Relaxed crystal structures

Tb4PtGa12 (Im-3m), relaxed in r2SCAN:
{"group": "Im-3m", "cell": {"a": 8.571}, "sites": [["Tb", "8c", 0.25, 0.25, 0.25], ["Pt", "2a", 0, 0, 0], ["Ga", "12d", 0.25, 0, 0.5], ["Ga", "12e", 0.2978, 0, 0]]}

Y4PtGa12 (Im-3m), relaxed in r2SCAN:
{"group": "Im-3m", "cell": {"a": 8.573}, "sites": [["Y", "8c", 0.25, 0.25, 0.25], ["Pt", "2a", 0, 0, 0], ["Ga", "12d", 0.25, 0, 0.5], ["Ga", "12e", 0.2981, 0, 0]]}

Y4MnGa12 (Im-3m), relaxed in r2SCAN:
{"group": "Im-3m", "cell": {"a": 8.575}, "sites": [["Y", "8c", 0.25, 0.25, 0.25], ["Mn", "2a", 0, 0, 0], ["Ga", "12d", 0.25, 0, 0.5], ["Ga", "12e", 0.2927, 0, 0]]}

U4PdGa12 (Im-3m), relaxed in r2SCAN:
{"group": "Im-3m", "cell": {"a": 8.615}, "sites": [["U", "8c", 0.25, 0.25, 0.25], ["Pd", "2a", 0, 0, 0], ["Ga", "12d", 0.25, 0, 0.5], ["Ga", "12e", 0.2947, 0, 0]]}

Ce4PdGa12 (Im-3m), relaxed in r2SCAN:
{"group": "Im-3m", "cell": {"a": 8.726}, "sites": [["Ce", "8c", 0.25, 0.25, 0.25], ["Pd", "2a", 0, 0, 0], ["Ga", "12d", 0.25, 0, 0.5], ["Ga", "12e", 0.2995, 0, 0]]}

LiPr4Ga12 (Im-3m), relaxed in r2SCAN:
{"group": "Im-3m", "cell": {"a": 8.888}, "sites": [["Pr", "8c", 0.25, 0.25, 0.25], ["Li", "2a", 0, 0, 0], ["Ga", "12d", 0.25, 0, 0.5], ["Ga", "12e", 0.3127, 0, 0]]}

LiTb4Ga6Al6 (Im-3m), relaxed in r2SCAN:
{"group": "Im-3m", "cell": {"a": 8.622}, "sites": [["Tb", "8c", 0.25, 0.25, 0.25], ["Li", "2a", 0, 0, 0], ["Al", "12d", 0.25, 0, 0.5], ["Ga", "12e", 0.301, 0, 0]]}

LiCa4Ga6Al6 (Im-3m), relaxed in r2SCAN:
{"group": "Im-3m", "cell": {"a": 8.782}, "sites": [["Ca", "8c", 0.25, 0.25, 0.25], ["Li", "2a", 0, 0, 0], ["Al", "12d", 0.25, 0, 0.5], ["Ga", "12e", 0.3093, 0, 0]]}

LiCa4Al6Ge6 (Im-3m), relaxed in r2SCAN:
{"group": "Im-3m", "cell": {"a": 8.803}, "sites": [["Ca", "8c", 0.25, 0.25, 0.25], ["Li", "2a", 0, 0, 0], ["Al", "12d", 0.25, 0, 0.5], ["Ge", "12e", 0.3189, 0, 0]]}

Nd4PdGa6Al6 (Im-3m), relaxed in r2SCAN:
{"group": "Im-3m", "cell": {"a": 8.742}, "sites": [["Nd", "8c", 0.25, 0.25, 0.25], ["Pd", "2a", 0, 0, 0], ["Al", "12d", 0.25, 0, 0.5], ["Ga", "12e", 0.2976, 0, 0]]}

Tb4MgGa6Al6 (Im-3m), relaxed in r2SCAN:
{"group": "Im-3m", "cell": {"a": 8.692}, "sites": [["Tb", "8c", 0.25, 0.25, 0.25], ["Mg", "2a", 0, 0, 0], ["Al", "12d", 0.25, 0, 0.5], ["Ga", "12e", 0.3143, 0, 0]]}

Sm4MgGa6Al6 (Im-3m), relaxed in r2SCAN:
{"group": "Im-3m", "cell": {"a": 8.784}, "sites": [["Sm", "8c", 0.25, 0.25, 0.25], ["Mg", "2a", 0, 0, 0], ["Al", "12d", 0.25, 0, 0.5], ["Ga", "12e", 0.3163, 0, 0]]}
